Relaxed structures: Fm-3m LiI(100) on Pnnm FeAs2(101)

2 cells of LiI(100) on 1 of FeAs2(101), with [010] along [010]; the film is strained by +0.0% and −0.3% in the plane and +0.3% along its normal. The learned potential PET-MAD placed the film on the substrate, for up to three pairs of terminations. DFT then relaxed up to 6 Å on each side of the interface, with the rest of the substrate held and the rest of the film rigid, and the same atoms of each slab alone.

The interface (36 As, 18 Fe, 14 I and 14 Li atoms), relaxed in r2SCAN+rVV10:
82
Lattice="5.9521 0 0 0 5.9724 0 0 0 56" pbc="T T F"
As 0.867 1.219 7.411
As 2.109 4.206 7.405
Fe 2.918 2.101 7.836
Fe 0.061 5.087 7.833
As 5.118 2.955 7.982
As 3.812 5.944 7.982
As 2.159 2.828 9.849
As 0.819 5.809 9.849
Fe 2.988 0.652 10.282
Fe 5.941 3.637 10.284
As 5.124 1.507 10.687
As 3.806 4.496 10.687
As 2.158 1.445 12.324
As 0.818 4.431 12.324
Fe 0 2.266 12.773
Fe 2.976 5.252 12.773
As 5.134 0.1 13.221
As 3.794 3.087 13.221
As 2.158 0.072 14.837
As 0.818 3.058 14.837
Fe 0 0.893 15.285
Fe 2.976 3.879 15.285
As 3.794 1.714 15.734
As 5.134 4.7 15.734
As 0.818 1.685 17.35
As 2.158 4.671 17.35
Fe 2.976 2.506 17.798
Fe 0 5.492 17.798
As 3.794 0.341 18.247
As 5.134 3.327 18.247
As 0.818 0.312 19.863
As 2.158 3.298 19.863
Fe 2.976 1.133 20.311
Fe 0 4.119 20.311
As 5.134 1.954 20.76
As 3.794 4.94 20.76
As 2.158 1.925 22.376
As 0.818 4.911 22.376
Fe 0 2.746 22.824
Fe 2.976 5.732 22.824
As 5.134 0.581 23.273
As 3.794 3.567 23.273
As 2.152 0.535 24.887
As 0.824 3.522 24.886
Fe 0.012 1.369 25.337
Fe 2.962 4.356 25.335
As 3.794 2.171 25.773
As 5.131 5.16 25.774
As 0.846 2.125 27.451
As 2.134 5.113 27.455
Fe 5.908 0.011 27.794
Fe 3.022 2.996 27.784
As 3.775 0.815 28.192
As 5.146 3.804 28.169
I 0.168 0.639 30.688
I 2.839 3.629 30.712
Li 3.035 0.692 30.806
Li 5.916 3.679 30.801
Li 0.036 0.54 33.715
I 3.01 0.561 33.733
Li 2.948 3.529 33.713
I 5.929 3.545 33.73
I 0.002 0.553 36.708
Li 2.979 0.553 36.708
Li 0.002 3.539 36.708
I 2.979 3.539 36.708
Li 0.002 0.553 39.702
I 2.979 0.553 39.702
I 0.002 3.539 39.702
Li 2.979 3.539 39.702
I 0.002 0.553 42.696
Li 2.979 0.553 42.696
Li 0.002 3.539 42.696
I 2.979 3.539 42.696
I 2.984 0.554 45.616
I 0.008 3.54 45.616
Li 0.017 0.564 45.747
Li 2.993 3.55 45.747
Li 2.979 0.558 48.412
Li 0.003 3.544 48.412
I 0.004 0.553 48.676
I 2.98 3.539 48.676

The strained slab of Fm-3m LiI(100) alone (14 I and 14 Li atoms), relaxed in r2SCAN+rVV10:
28
Lattice="5.9521 0 0 0 5.9724 0 0 0 32" pbc="T T F"
I 5.948 0.518 7.026
I 2.972 3.505 7.026
Li 2.97 0.521 7.291
Li 5.946 3.507 7.291
Li 5.947 0.522 9.957
Li 2.971 3.508 9.957
I 2.972 0.52 10.087
I 5.948 3.506 10.087
Li 2.97 0.518 13.006
I 5.946 0.518 13.006
I 2.97 3.505 13.006
Li 5.946 3.505 13.006
I 2.97 0.518 15.999
Li 5.946 0.518 15.999
Li 2.97 3.505 15.999
I 5.946 3.505 15.999
Li 2.97 0.518 18.993
I 5.946 0.518 18.993
I 2.97 3.505 18.993
Li 5.946 3.505 18.993
I 2.975 0.519 21.913
I 5.951 3.505 21.913
Li 0.008 0.529 22.044
Li 2.984 3.515 22.044
Li 2.97 0.524 24.709
Li 5.946 3.51 24.709
I 5.947 0.519 24.974
I 2.971 3.505 24.974
